Relaxed surfaces of SnSe2O6 (Pa-3)

Miller indices refer to the conventional cell with roughly a = 8.2 Å. A slab's termination, or an adsorbate's site, needn't be the most stable one. Unless it was free, the lattice is the bulk crystal's, which may come from another functional.

A (100) slab (48 O, 16 Se and 8 Sn atoms), relaxed in r2SCAN+rVV10:
72
Lattice="8.1533 0 0 0 8.1533 0 0 0 30.5473" pbc="T T F"
O 1.282 3.169 7.576
O 2.794 7.245 7.576
Se 2.892 3.301 8.207
Se 1.185 7.378 8.207
O 3.487 1.727 8.411
O 0.59 5.804 8.411
O 5.86 0.321 9.23
Sn 0.249 3.939 9.24
O 6.37 4.398 9.23
Sn 3.827 8.016 9.24
O 7.836 1.985 9.48
O 4.394 6.062 9.48
O 2.284 3.724 9.755
O 1.792 7.801 9.755
Se 6.576 1.329 10.438
Se 5.654 5.406 10.438
O 7.517 0.131 11.217
O 3.932 0.455 11.192
O 4.713 4.208 11.217
O 0.144 4.532 11.192
Se 2.721 1.436 11.913
Se 1.356 5.512 11.913
O 1.952 0.272 12.896
O 2.124 4.349 12.896
O 3.769 2.126 13.07
O 0.308 6.202 13.07
Sn 8.081 0.055 13.202
Sn 4.149 4.131 13.202
O 7.925 2.074 13.448
O 4.305 6.151 13.448
O 6.151 3.923 13.546
O 6.079 8 13.546
Se 6.877 2.804 14.599
Se 5.353 6.88 14.599
O 3.915 3.876 15.234
O 0.162 7.952 15.234
O 7.992 3.876 15.313
O 4.238 7.952 15.313
Se 2.8 2.804 15.948
Se 1.276 6.88 15.948
O 2.074 3.923 17.002
O 2.002 8 17.002
O 3.848 2.074 17.1
O 0.229 6.151 17.1
Sn 4.004 0.055 17.345
Sn 0.073 4.131 17.345
O 7.845 2.126 17.477
O 4.385 6.202 17.477
O 6.029 0.272 17.652
O 6.201 4.349 17.652
Se 6.797 1.436 18.635
Se 5.433 5.512 18.635
O 3.44 0.131 19.331
O 0.636 4.208 19.331
O 8.009 0.455 19.355
O 4.221 4.532 19.355
Se 2.499 1.329 20.109
Se 1.578 5.406 20.109
O 6.361 3.724 20.792
O 5.869 7.801 20.792
O 3.759 1.985 21.067
O 0.317 6.062 21.067
O 1.783 0.321 21.317
Sn 4.326 3.939 21.307
O 2.293 4.398 21.317
Sn 7.904 8.016 21.307
O 7.563 1.727 22.136
O 4.667 5.804 22.136
Se 6.968 3.301 22.34
Se 5.262 7.378 22.34
O 5.359 3.169 22.971
O 6.871 7.245 22.971
